Relaxed structures: Ca2TaN3

In Ca2TaN3, a fraction x of the Ta atoms was replaced by Sb. Every composition used one cell of 12 atoms with 2 of these sites, and the atoms and the lattice relaxed.

Ca2TaN3 (C2/c), relaxed in r2SCAN+SOC:
{"group": "C2/c", "cell": {"a": 10.324, "b": 6.737, "c": 5.914, "beta": 116.7}, "sites": [["Ca", "8f", 0.1667, 0.0839, 0.0778], ["N", "4e", 0, 0.1329, 0.25], ["N", "8f", 0.141, 0.4391, 0.0644], ["Ta", "4e", 0, 0.4193, 0.25]]}

Ca2TaN3 (C2/c), relaxed in HSEsol+SOC:
{"group": "C2/c", "cell": {"a": 10.237, "b": 6.69, "c": 5.865, "beta": 116.6}, "sites": [["Ca", "8f", 0.1666, 0.0839, 0.0775], ["N", "4e", 0, 0.1326, 0.25], ["N", "8f", 0.141, 0.4391, 0.065], ["Ta", "4e", 0, 0.4192, 0.25]]}

Ca4TaSbN6 (C2), relaxed in PBEsol:
{"group": "C2", "cell": {"a": 10.37, "b": 6.749, "c": 5.992, "beta": 117.76}, "sites": [["Ca", "4c", 0.1659, 0.9159, 0.3298], ["Ca", "4c", 0.1672, 0.0854, 0.8304], ["N", "2a", 0, 0.1216, 0], ["N", "2b", 0, 0.8688, 0.5], ["N", "4c", 0.1411, 0.5658, 0.3149], ["N", "4c", 0.1459, 0.4381, 0.8051], ["Sb", "2a", 0, 0.4167, 0], ["Ta", "2b", 0, 0.5823, 0.5]]}

Ca4TaSbN6 (C2), relaxed in r2SCAN:
{"group": "C2", "cell": {"a": 10.436, "b": 6.78, "c": 6.015, "beta": 117.81}, "sites": [["Ca", "4c", 0.1659, 0.9159, 0.3296], ["Ca", "4c", 0.1672, 0.0855, 0.8305], ["N", "2a", 0, 0.124, 0], ["N", "2b", 0, 0.867, 0.5], ["N", "4c", 0.1404, 0.5648, 0.3129], ["N", "4c", 0.145, 0.4386, 0.8046], ["Sb", "2a", 0, 0.4172, 0], ["Ta", "2b", 0, 0.5821, 0.5]]}

Ca4TaSbN6 (C2), relaxed in r2SCAN+SOC:
{"group": "C2", "cell": {"a": 10.435, "b": 6.779, "c": 6.014, "beta": 117.82}, "sites": [["Ca", "4c", 0.1659, 0.9159, 0.3296], ["Ca", "4c", 0.1673, 0.0855, 0.8305], ["N", "2a", 0, 0.124, 0], ["N", "2b", 0, 0.8669, 0.5], ["N", "4c", 0.1404, 0.5648, 0.3129], ["N", "4c", 0.1449, 0.4387, 0.8044], ["Sb", "2a", 0, 0.4172, 0], ["Ta", "2b", 0, 0.5821, 0.5]]}

Ca4TaSbN6 (C2), relaxed in HSEsol+SOC:
{"group": "C2", "cell": {"a": 10.339, "b": 6.731, "c": 5.951, "beta": 117.69}, "sites": [["Ca", "4c", 0.1659, 0.9158, 0.329], ["Ca", "4c", 0.1671, 0.0857, 0.8301], ["N", "2a", 0, 0.1249, 0], ["N", "2b", 0, 0.867, 0.5], ["N", "4c", 0.1402, 0.5644, 0.3124], ["N", "4c", 0.1446, 0.4385, 0.8059], ["Sb", "2a", 0, 0.4174, 0], ["Ta", "2b", 0, 0.5821, 0.5]]}

Ca2SbN3 (C2/c), relaxed in HSEsol+SOC:
{"group": "C2/c", "cell": {"a": 10.351, "b": 6.791, "c": 5.974, "beta": 117.96}, "sites": [["Ca", "8f", 0.1655, 0.0859, 0.0781], ["N", "4e", 0, 0.1241, 0.25], ["N", "8f", 0.1422, 0.4361, 0.0606], ["Sb", "4e", 0, 0.4155, 0.25]]}
